Relaxed crystal structures

NiFeAl2S5 (P63/mmc), relaxed in r2SCAN+rVV10:
{"group": "P6_3/mmc", "cell": {"a": 3.705, "c": 28.972}, "sites": [["Ni", "2a", 0, 0, 0], ["Fe", "2b", 0, 0, 0.25], ["Al", "4f", "1/3", "2/3", 0.6162], ["S", "2c", "1/3", "2/3", 0.25], ["S", "4e", 0, 0, 0.1487], ["S", "4f", "1/3", "2/3", 0.5412]]}

NiFeAl2S5 (R3m), relaxed in r2SCAN+rVV10:
{"group": "R3m", "cell": {"a": 3.586, "c": 44.657}, "sites": [["Ni", "3a", 0, 0, 0.365], ["Fe", "3a", 0, 0, 0.6344], ["Al", "3a", 0, 0, 0.7725], ["Al", "3a", 0, 0, 0.2238], ["S", "3a", 0, 0, 0.0004], ["S", "3a", 0, 0, 0.7239], ["S", "3a", 0, 0, 0.1283], ["S", "3a", 0, 0, 0.2723], ["S", "3a", 0, 0, 0.868]]}

NiFeAl2S5 (R3m), relaxed in r2SCAN+rVV10:
{"group": "R3m", "cell": {"a": 7.028, "c": 85.574}, "sites": [["Al", "9b", 0.5023, 0.4977, 0], ["Al", "9b", 0.1667, 0.8333, 0.0674], ["Al", "9b", 0.8334, 0.1666, 0.135], ["Al", "9b", 0.5, 0.5, 0.2027], ["Al", "3a", 0, 0, 0.3668], ["Al", "3a", 0, 0, 0.1012], ["Al", "3a", 0, 0, 0.8355], ["Al", "3a", 0, 0, 0.5693], ["Fe", "3a", 0, 0, 0.0251], ["Fe", "3a", 0, 0, 0.7088], ["Fe", "3a", 0, 0, 0.7596], ["Fe", "3a", 0, 0, 0.4428], ["Fe", "3a", 0, 0, 0.4939], ["Fe", "3a", 0, 0, 0.1772], ["Fe", "3a", 0, 0, 0.2287], ["Fe", "3a", 0, 0, 0.9111], ["Ni", "9b", 0.8386, 0.1614, 0.268], ["Ni", "3a", 0, 0, 0.6045], ["Ni", "9b", 0.8291, 0.1709, 0.2999], ["Ni", "3a", 0, 0, 0.6346], ["S", "9b", 0.8267, 0.1733, 0.9833], ["S", "3a", 0, 0, 0.317], ["S", "9b", 0.1786, 0.8214, 0.0158], ["S", "3a", 0, 0, 0.6816], ["S", "9b", 0.488, 0.512, 0.0509], ["S", "3a", 0, 0, 0.0521], ["S", "9b", 0.8449, 0.1551, 0.0836], ["S", "3a", 0, 0, 0.4157], ["S", "9b", 0.155, 0.845, 0.1186], ["S", "3a", 0, 0, 0.7866], ["S", "9b", 0.5115, 0.4885, 0.1513], ["S", "3a", 0, 0, 0.1501], ["S", "9b", 0.8217, 0.1783, 0.1863], ["S", "3a", 0, 0, 0.5209], ["S", "9b", 0.1777, 0.8223, 0.2189], ["S", "3a", 0, 0, 0.8844], ["S", "9b", 0.4917, 0.5083, 0.2541], ["S", "3a", 0, 0, 0.2545], ["S", "9b", 0.164, 0.836, 0.2853], ["S", "3a", 0, 0, 0.9511]]}

NiFeAl2S5 (P2/m), relaxed in r2SCAN+rVV10:
{"group": "P2/m", "cell": {"a": 6.984, "b": 6.961, "c": 24.906, "beta": 89.92}, "sites": [["Al", "1a", 0, 0, 0], ["Al", "1d", 0.5, 0, 0], ["Al", "4o", 0.2495, 0.2503, 0.1023], ["Al", "2n", 0.0023, 0.5, 0.2056], ["Al", "2n", 0.496, 0.5, 0.2041], ["Al", "4o", 0.7483, 0.258, 0.3034], ["Al", "2m", 0.0017, 0, 0.4006], ["Fe", "2n", 0.751, 0.5, 0.0515], ["Fe", "2m", 0.7492, 0, 0.1531], ["Fe", "2m", 0.2594, 0, 0.2572], ["Fe", "2n", 0.4697, 0.5, 0.4017], ["Ni", "2m", 0.4923, 0, 0.4033], ["Ni", "2n", 0.0084, 0.5, 0.4024], ["Ni", "4o", 0.2497, 0.2503, 0.4996], ["S", "4o", 0.7502, 0.2346, 0.9956], ["S", "2n", 0.0159, 0.5, 0.1071], ["S", "2n", 0.4834, 0.5, 0.1064], ["S", "2m", 0.0153, 0, 0.0979], ["S", "2m", 0.4837, 0, 0.0978], ["S", "4o", 0.7482, 0.2687, 0.2077], ["S", "4o", 0.2495, 0.2645, 0.2003], ["S", "2m", 0.5238, 0, 0.3109], ["S", "2m", 0.98, 0, 0.3072], ["S", "2n", 0.5082, 0.5, 0.3049], ["S", "2n", 0.9855, 0.5, 0.3049], ["S", "4o", 0.2459, 0.2395, 0.4074], ["S", "4o", 0.7613, 0.2503, 0.4047], ["S", "1c", 0, 0, 0.5], ["S", "1g", 0.5, 0, 0.5], ["S", "1f", 0, 0.5, 0.5], ["S", "1h", 0.5, 0.5, 0.5]]}

NiFeAl2S5 (Cm), relaxed in r2SCAN+rVV10:
{"group": "Cm", "cell": {"a": 12.088, "b": 7.021, "c": 28.704, "beta": 97.8}, "sites": [["Fe", "2a", 0.5, 0, 0], ["Ni", "4b", 0.2608, 0.2509, 0.0045], ["Ni", "2a", 0.2061, 0, 0.0977], ["Ni", "4b", 0.457, 0.2493, 0.0978], ["Al", "2a", 0.7079, 0, 0.0999], ["Ni", "2a", 0.8115, 0, 0.9084], ["Ni", "4b", 0.5671, 0.2522, 0.9108], ["Fe", "2a", 0.3241, 0, 0.9159], ["Al", "2a", 0.9046, 0, 0.2002], ["Al", "4b", 0.1581, 0.2531, 0.1999], ["Al", "2a", 0.1196, 0, 0.8094], ["Al", "4b", 0.8655, 0.2566, 0.8103], ["Fe", "2a", 0.4318, 0, 0.2758], ["Al", "2a", 0.1064, 0, 0.3009], ["Fe", "2a", 0.7818, 0, 0.3264], ["Fe", "2a", 0.5918, 0, 0.7345], ["Al", "2a", 0.9152, 0, 0.7091], ["Fe", "2a", 0.2401, 0, 0.6829], ["Al", "2a", 0.308, 0, 0.4034], ["Al", "4b", 0.5574, 0.2499, 0.4026], ["Al", "2a", 0.7122, 0, 0.6068], ["Al", "4b", 0.4631, 0.25, 0.607], ["Fe", "2a", 0.8344, 0, 0.4805], ["Fe", "2a", 0.1859, 0, 0.5294], ["Al", "2a", 0.5102, 0, 0.5048], ["S", "2a", 0.8549, 0, 0.0536], ["S", "4b", 0.1127, 0.2568, 0.0539], ["S", "2a", 0.3583, 0, 0.0534], ["S", "2a", 0.1661, 0, 0.9565], ["S", "4b", 0.9132, 0.2388, 0.9554], ["S", "2a", 0.664, 0, 0.9554], ["S", "2a", 0.5625, 0, 0.1497], ["S", "4b", 0.3052, 0.2584, 0.1497], ["S", "2a", 0.0567, 0, 0.15], ["S", "2a", 0.4649, 0, 0.8593], ["S", "4b", 0.7189, 0.2592, 0.859], ["S", "2a", 0.9678, 0, 0.8596], ["S", "2a", 0.2439, 0, 0.2476], ["S", "4b", 0.5119, 0.2679, 0.2478], ["S", "2a", 0.754, 0, 0.2449], ["S", "2a", 0.7797, 0, 0.7625], ["S", "4b", 0.5106, 0.2684, 0.7616], ["S", "2a", 0.2684, 0, 0.7641], ["S", "2a", 0.9687, 0, 0.3538], ["S", "4b", 0.2025, 0.2313, 0.3535], ["S", "2a", 0.4591, 0, 0.3571], ["S", "2a", 0.0519, 0, 0.6559], ["S", "4b", 0.8185, 0.2315, 0.656], ["S", "2a", 0.5614, 0, 0.6527], ["S", "2a", 0.647, 0, 0.4516], ["S", "4b", 0.4138, 0.2328, 0.4521], ["S", "2a", 0.1555, 0, 0.4482], ["S", "2a", 0.3735, 0, 0.5579], ["S", "4b", 0.6067, 0.2325, 0.5575], ["S", "2a", 0.8641, 0, 0.5614]]}

NiFeAl2S5 (C2), relaxed in r2SCAN+rVV10:
{"group": "C2", "cell": {"a": 5.244, "b": 25.34, "c": 5.365, "beta": 91.06}, "sites": [["Ni", "2a", 0, 0, 0], ["Fe", "2b", 0, 0.5013, 0.5], ["Al", "2a", 0, 0.5972, 0], ["Al", "2a", 0, 0.1991, 0], ["Ni", "2b", 0, 0.6923, 0.5], ["Al", "2b", 0, 0.2954, 0.5], ["Fe", "2a", 0, 0.3978, 0], ["Al", "2b", 0, 0.8957, 0.5], ["S", "4c", 0.2481, 0.0496, 0.2494], ["S", "4c", 0.24, 0.1478, 0.7568], ["S", "4c", 0.2565, 0.2487, 0.2522], ["S", "4c", 0.2554, 0.3462, 0.7493], ["S", "4c", 0.2585, 0.4496, 0.2536]]}

NiFeAl2S5 (P63mc), relaxed in r2SCAN+rVV10:
{"group": "P6_3mc", "cell": {"a": 3.583, "c": 29.675}, "sites": [["Ni", "2a", 0, 0, 0.2993], ["Fe", "2a", 0, 0, 0.205], ["Al", "2b", "1/3", "2/3", 0.9111], ["Al", "2b", "1/3", "2/3", 0.5886], ["S", "2b", "1/3", "2/3", 0.2532], ["S", "2b", "1/3", "2/3", 0.838], ["S", "2b", "1/3", "2/3", 0.6615], ["S", "2b", "1/3", "2/3", 0.4449], ["S", "2b", "1/3", "2/3", 0.0549]]}

NiFeAl2S5 (Pnma), relaxed in r2SCAN+rVV10:
{"group": "Pnma", "cell": {"a": 29.571, "b": 3.586, "c": 6.267}, "sites": [["Ni", "4c", 0.2978, 0.25, 0.2509], ["Fe", "4c", 0.2033, 0.25, 0.2473], ["Al", "4c", 0.4122, 0.25, 0.9193], ["Al", "4c", 0.0895, 0.25, 0.9156], ["S", "4c", 0.2493, 0.25, 0.5873], ["S", "4c", 0.339, 0.25, 0.9264], ["S", "4c", 0.163, 0.25, 0.9125], ["S", "4c", 0.4439, 0.25, 0.5838], ["S", "4c", 0.0542, 0.25, 0.5866]]}

NiFeAl2S5 (Cm), relaxed in r2SCAN+rVV10:
{"group": "Cm", "cell": {"a": 12.196, "b": 7.013, "c": 28.826, "beta": 97.79}, "sites": [["Al", "2a", 0.5023, 0, 0], ["Al", "4b", 0.7501, 0.2462, 0], ["Al", "2a", 0.2356, 0, 0.2025], ["Al", "4b", 0.9862, 0.2502, 0.2022], ["Al", "2a", 0.9683, 0, 0.4047], ["Al", "4b", 0.7183, 0.2502, 0.4054], ["Al", "2a", 0.7048, 0, 0.6084], ["Al", "4b", 0.9529, 0.2471, 0.6079], ["Al", "2a", 0.3681, 0, 0.1007], ["Al", "2a", 0.1012, 0, 0.3037], ["Al", "2a", 0.836, 0, 0.5062], ["Al", "2a", 0.2283, 0, 0.683], ["Fe", "2a", 0.0267, 0, 0.0754], ["Fe", "2a", 0.7105, 0, 0.1264], ["Fe", "2a", 0.7608, 0, 0.2789], ["Fe", "2a", 0.4429, 0, 0.3285], ["Fe", "2a", 0.4945, 0, 0.4826], ["Fe", "2a", 0.178, 0, 0.5314], ["Fe", "2a", 0.9138, 0, 0.733], ["Fe", "2a", 0.1239, 0, 0.8984], ["Ni", "2a", 0.5714, 0, 0.7109], ["Ni", "2a", 0.105, 0, 0.8019], ["Ni", "4b", 0.8508, 0.2526, 0.8021], ["Ni", "2a", 0.6058, 0, 0.8108], ["Ni", "4b", 0.8844, 0.245, 0.898], ["Ni", "2a", 0.6335, 0, 0.9031], ["S", "2a", 0.8095, 0, 0.9492], ["S", "4b", 0.5705, 0.2397, 0.9507], ["S", "2a", 0.3198, 0, 0.9521], ["S", "2a", 0.1963, 0, 0.048], ["S", "4b", 0.9276, 0.2679, 0.0481], ["S", "2a", 0.6824, 0, 0.0449], ["S", "2a", 0.5412, 0, 0.1531], ["S", "4b", 0.8089, 0.268, 0.1533], ["S", "2a", 0.054, 0, 0.1568], ["S", "2a", 0.9296, 0, 0.2508], ["S", "4b", 0.6625, 0.2676, 0.2512], ["S", "2a", 0.4171, 0, 0.2474], ["S", "2a", 0.2734, 0, 0.356], ["S", "4b", 0.0416, 0.2333, 0.356], ["S", "2a", 0.7867, 0, 0.36], ["S", "2a", 0.663, 0, 0.4541], ["S", "4b", 0.8961, 0.2331, 0.4539], ["S", "2a", 0.1495, 0, 0.4502], ["S", "2a", 0.0088, 0, 0.5585], ["S", "4b", 0.7764, 0.232, 0.5586], ["S", "2a", 0.5225, 0, 0.5641], ["S", "2a", 0.3969, 0, 0.6571], ["S", "4b", 0.1303, 0.2654, 0.6574], ["S", "2a", 0.8835, 0, 0.6528], ["S", "2a", 0.7486, 0, 0.7603], ["S", "4b", 0.0093, 0.2596, 0.7619], ["S", "2a", 0.2563, 0, 0.7614], ["S", "2a", 0.4506, 0, 0.8553], ["S", "4b", 0.2039, 0.2469, 0.8541], ["S", "2a", 0.9483, 0, 0.8511]]}

NiFeAl2S5 (C2/m), relaxed in r2SCAN+rVV10:
{"group": "C2/m", "cell": {"a": 6.231, "b": 10.783, "c": 29.865, "beta": 94.12}, "sites": [["Ni", "4i", 0.1726, 0, 0.0239], ["Ni", "8j", 0.1742, 0.1688, 0.5258], ["Fe", "4i", 0.3283, 0, 0.4736], ["Fe", "8j", 0.1825, 0.3336, 0.026], ["Al", "4i", 0.2368, 0, 0.1875], ["Al", "4i", 0.3878, 0, 0.6892], ["Al", "8j", 0.1123, 0.1667, 0.3108], ["Al", "8j", 0.2367, 0.3333, 0.1875], ["S", "4i", 0.0419, 0, 0.6522], ["S", "4i", 0.1385, 0, 0.9472], ["S", "4i", 0.2619, 0, 0.2609], ["S", "4i", 0.3393, 0, 0.5499], ["S", "4i", 0.4414, 0, 0.8451], ["S", "8j", 0.0416, 0.3333, 0.6521], ["S", "8j", 0.0587, 0.1666, 0.1548], ["S", "8j", 0.1513, 0.1655, 0.4499], ["S", "8j", 0.1442, 0.3375, 0.9477], ["S", "8j", 0.238, 0.1668, 0.7392]]}

Al2S3 (R3m), relaxed in r2SCAN+rVV10:
{"group": "R3m", "cell": {"a": 3.563, "c": 26.619}, "sites": [["Al", "3a", 0, 0, 0.0371], ["Al", "3a", 0, 0, 0.8414], ["S", "3a", 0, 0, 0.3337], ["S", "3a", 0, 0, 0.1195], ["S", "3a", 0, 0, 0.5506]]}
